Relaxed structures: P-3m1 Ta2C(01-11) on F-43m BP(110)

5 cells of Ta2C(01-11) on 6 of BP(110), with [5-4-13] along [1-1-4]; the film is strained by +1.1% and −1.3% in the plane and +0.4% along its normal. The learned potential PET-MAD placed the film on the substrate, for up to three pairs of terminations. DFT then relaxed up to 6 Å on each side of the interface, with the rest of the substrate held and the rest of the film rigid, and the same atoms of each slab alone.

The interface (84 B, 25 C, 84 P and 50 Ta atoms), relaxed in r2SCAN+rVV10:
243
Lattice="3.201 9.0539 0 -9.6031 0 0 0 0 46.08" pbc="T T F"
P -6.402 1.087 6.713
P -3.201 1.087 6.713
P 0.001 1.087 6.713
P -6.402 5.614 6.713
P -3.201 5.614 6.713
P 0 5.614 6.713
B -8.002 2.029 7.183
B -4.801 2.029 7.183
B -1.599 2.029 7.183
B -4.8 6.556 7.183
B -1.599 6.556 7.183
B 1.602 6.556 7.183
B -6.402 0.004 8.431
B -3.201 0.004 8.431
B 0 0.004 8.431
B -6.402 4.531 8.431
B -3.201 4.531 8.431
B 0 4.531 8.431
P -8.002 3.427 8.454
P -4.801 3.427 8.454
P -1.6 3.427 8.454
P -4.801 7.954 8.454
P -1.6 7.954 8.454
P 1.601 7.954 8.454
P -6.401 1.128 10.051
P -3.2 1.128 10.051
P 0.001 1.128 10.051
B -8.002 2.262 10.064
B -4.801 2.262 10.064
B -1.599 2.262 10.064
P -6.401 5.655 10.051
P -3.2 5.655 10.051
P 0.001 5.655 10.051
B -4.801 6.789 10.064
B -1.599 6.789 10.064
B 1.602 6.789 10.064
B -6.402 0 11.658
B -3.201 0 11.658
B 0 0 11.658
P -8.003 3.395 11.658
P -4.802 3.395 11.658
P -1.6 3.395 11.658
B -6.402 4.527 11.658
B -3.201 4.527 11.658
B 0 4.527 11.658
P -4.802 7.922 11.658
P -1.6 7.922 11.658
P 1.601 7.922 11.658
P -6.402 1.132 13.258
P -3.201 1.132 13.258
P 0 1.132 13.258
B -8.003 2.264 13.258
B -4.802 2.264 13.258
B -1.601 2.264 13.258
P -6.402 5.659 13.258
P -3.201 5.659 13.258
P 0 5.659 13.258
B -4.802 6.79 13.258
B -1.6 6.79 13.258
B 1.601 6.79 13.258
B -6.402 0 14.859
B -3.201 0 14.859
B 0 0 14.859
P -8.003 3.395 14.859
P -4.802 3.395 14.859
P -1.6 3.395 14.859
B -6.402 4.527 14.859
B -3.201 4.527 14.859
B 0 4.527 14.859
P -4.802 7.922 14.859
P -1.6 7.922 14.859
P 1.601 7.922 14.859
P -6.402 1.132 16.459
P -3.201 1.132 16.459
P 0 1.132 16.459
B -8.003 2.264 16.459
B -4.802 2.264 16.459
B -1.601 2.264 16.459
P -6.402 5.659 16.459
P -3.201 5.659 16.459
P 0 5.659 16.459
B -4.802 6.79 16.459
B -1.6 6.79 16.459
B 1.601 6.79 16.459
B -6.402 0 18.06
B -3.201 0 18.06
B 0 0 18.06
P -8.003 3.395 18.06
P -4.802 3.395 18.06
P -1.6 3.395 18.06
B -6.402 4.527 18.06
B -3.201 4.527 18.06
B 0 4.527 18.06
P -4.802 7.922 18.06
P -1.6 7.922 18.06
P 1.601 7.922 18.06
P -6.402 1.132 19.66
P -3.201 1.132 19.66
P 0 1.132 19.66
B -8.003 2.264 19.66
B -4.802 2.264 19.66
B -1.601 2.264 19.66
P -6.402 5.659 19.66
P -3.201 5.659 19.66
P 0 5.659 19.66
B -4.802 6.79 19.66
B -1.6 6.79 19.66
B 1.601 6.79 19.66
B -6.402 0 21.261
B -3.201 0 21.261
B 0 0 21.261
P -8.003 3.395 21.261
P -4.802 3.395 21.261
P -1.6 3.395 21.261
B -6.402 4.527 21.261
B -3.201 4.527 21.261
B 0 4.527 21.261
P -4.802 7.922 21.261
P -1.6 7.922 21.261
P 1.601 7.922 21.261
P 0.002 5.662 22.846
B -4.802 6.785 22.846
P -6.401 1.134 22.862
P -3.201 1.133 22.887
P 0.003 1.132 22.872
B -8.003 2.264 22.854
B -4.799 2.267 22.875
B -1.6 2.261 22.859
P -6.401 5.654 22.868
P -3.198 5.656 22.88
B -1.597 6.793 22.859
B 1.602 6.793 22.858
B 0.004 4.532 24.428
P -4.804 7.915 24.43
B -3.201 0.006 24.52
B 0.001 0.002 24.487
P -8.006 3.388 24.451
P -4.795 3.394 24.493
P -1.589 3.388 24.455
B -6.409 4.518 24.475
B -3.188 4.52 24.504
P -1.605 7.928 24.459
P 1.605 7.936 24.458
B -3.204 9.052 24.458
B -8.011 2.244 26.027
P 0.015 5.692 26.006
B -4.809 6.727 25.977
B -1.589 6.798 26.044
B 1.603 6.802 26.022
P -6.41 1.133 26.063
P 0.015 1.118 26.13
B -4.809 2.238 26.094
B -1.568 2.245 26.052
P -6.413 5.639 26.094
P -3.203 5.66 26.133
P -3.18 1.142 26.171
P -4.782 7.913 27.433
P -1.611 3.511 27.516
B 0.07 4.553 27.488
P -8.014 3.328 27.628
P -1.578 7.934 27.637
B -3.243 9.049 27.627
P -4.823 3.368 27.712
B -6.47 4.532 27.692
B -3.204 4.539 27.744
P 1.653 7.853 27.717
B -6.352 9.009 27.732
B -3.167 0.061 27.885
C -3.297 0.708 29.538
Ta -5.458 0.938 29.571
Ta -2.875 2.863 29.596
Ta -7.372 6.288 29.633
Ta -0.343 4.558 29.684
Ta -4.796 8.251 29.767
C -0.753 2.453 29.913
C -5.263 6.123 29.941
Ta -1.161 0.393 29.965
Ta -8.252 2.204 30.034
Ta -0.608 7.579 29.984
C -2.756 7.892 30.007
Ta -5.745 4.008 30.071
C -7.872 4.308 30.052
Ta -3.183 5.814 30.087
Ta -3.476 0.832 31.954
Ta -0.926 2.65 32.057
Ta -7.974 4.467 32.126
Ta -5.404 6.288 32.098
Ta -2.806 8.115 32.093
C -1.326 0.512 32.165
C -8.367 2.324 32.221
C -5.807 4.138 32.229
C -3.247 5.948 32.22
C -0.67 7.756 32.189
Ta -8.779 0.188 32.437
Ta -6.204 1.975 32.416
Ta -3.639 3.789 32.397
Ta -1.083 5.623 32.439
Ta 1.477 7.43 32.386
Ta -1.469 0.728 34.379
Ta -8.511 2.539 34.379
Ta -5.95 4.35 34.379
Ta -3.39 6.161 34.379
Ta -0.829 7.972 34.379
C -8.917 0.384 34.586
C -6.356 2.194 34.586
C -3.795 4.005 34.586
C -1.235 5.816 34.586
C 1.326 7.627 34.586
Ta -6.763 0.039 34.795
Ta -4.202 1.85 34.795
Ta -1.641 3.661 34.795
Ta 0.92 5.472 34.795
Ta -6.123 7.282 34.795
Ta -9.065 0.587 36.768
Ta -6.504 2.398 36.768
Ta -3.944 4.209 36.768
Ta -1.383 6.02 36.768
Ta 1.178 7.83 36.768
C -6.911 0.258 36.965
C -4.351 2.068 36.965
C -1.79 3.879 36.965
C 0.771 5.69 36.965
C -6.271 7.501 36.965
Ta -2.197 1.738 37.1
Ta 0.364 3.549 37.1
Ta -6.678 5.36 37.1
Ta -4.118 7.171 37.1
Ta -1.557 8.981 37.1
Ta -6.994 0.368 39.077
Ta -4.433 2.179 39.077
Ta -1.872 3.99 39.077
Ta 0.689 5.801 39.077
Ta -6.353 7.611 39.077
C -4.856 0.067 39.391
Ta -0.186 1.613 39.359
C -2.295 1.877 39.391
Ta -7.229 3.424 39.359
C 0.266 3.688 39.391
Ta -4.668 5.235 39.359
C -6.776 5.499 39.391
Ta -2.107 7.045 39.359
C -4.216 7.31 39.391
Ta 0.454 8.856 39.359

The strained slab of P-3m1 Ta2C(01-11) alone (25 C and 50 Ta atoms), relaxed in r2SCAN+rVV10:
75
Lattice="3.201 9.0539 0 -9.6031 0 0 0 0 23.04" pbc="T T F"
C -3.287 0.632 6.675
Ta -5.419 0.932 6.728
C -0.726 2.443 6.675
Ta -2.858 2.743 6.728
C -7.768 4.254 6.675
Ta -0.297 4.553 6.728
C -5.207 6.064 6.675
Ta -7.339 6.364 6.728
C -2.646 7.875 6.675
Ta -4.778 8.175 6.728
Ta -1.167 0.349 7.028
Ta -8.209 2.16 7.028
Ta -5.649 3.971 7.028
Ta -3.088 5.782 7.028
Ta -0.527 7.593 7.028
Ta -3.422 0.823 8.981
Ta -0.861 2.634 8.981
Ta -7.903 4.445 8.981
Ta -5.343 6.255 8.981
Ta -2.782 8.066 8.981
C -1.268 0.491 9.16
C -8.31 2.302 9.16
C -5.749 4.113 9.16
C -3.189 5.923 9.16
C -0.628 7.734 9.16
Ta -8.713 0.153 9.362
Ta -6.152 1.964 9.362
Ta -3.591 3.775 9.362
Ta -1.03 5.585 9.362
Ta 1.531 7.396 9.362
Ta -1.422 0.716 11.313
Ta -8.464 2.527 11.313
Ta -5.903 4.338 11.313
Ta -3.343 6.148 11.313
Ta -0.782 7.959 11.313
C -8.87 0.371 11.52
C -6.309 2.182 11.52
C -3.748 3.993 11.52
C -1.188 5.803 11.52
C 1.373 7.614 11.52
Ta -6.716 0.027 11.728
Ta -4.155 1.838 11.728
Ta -1.594 3.649 11.728
Ta 0.967 5.459 11.728
Ta -6.076 7.27 11.728
Ta -9.018 0.575 13.702
Ta -6.457 2.386 13.702
Ta -3.897 4.196 13.702
Ta -1.336 6.007 13.702
Ta 1.225 7.818 13.702
C -6.864 0.245 13.899
C -4.303 2.056 13.899
C -1.743 3.867 13.899
C 0.818 5.677 13.899
C -6.224 7.488 13.899
Ta -2.15 1.726 14.034
Ta 0.411 3.537 14.034
Ta -6.631 5.347 14.034
Ta -4.071 7.158 14.034
Ta -1.51 8.969 14.034
Ta -6.947 0.356 16.011
Ta -4.386 2.167 16.011
Ta -1.825 3.977 16.011
Ta 0.736 5.788 16.011
Ta -6.306 7.599 16.011
C -4.809 0.054 16.325
Ta -0.139 1.601 16.293
C -2.248 1.865 16.325
Ta -7.182 3.412 16.293
C 0.313 3.676 16.325
Ta -4.621 5.222 16.293
C -6.729 5.486 16.325
Ta -2.06 7.033 16.293
C -4.169 7.297 16.325
Ta 0.501 8.844 16.293
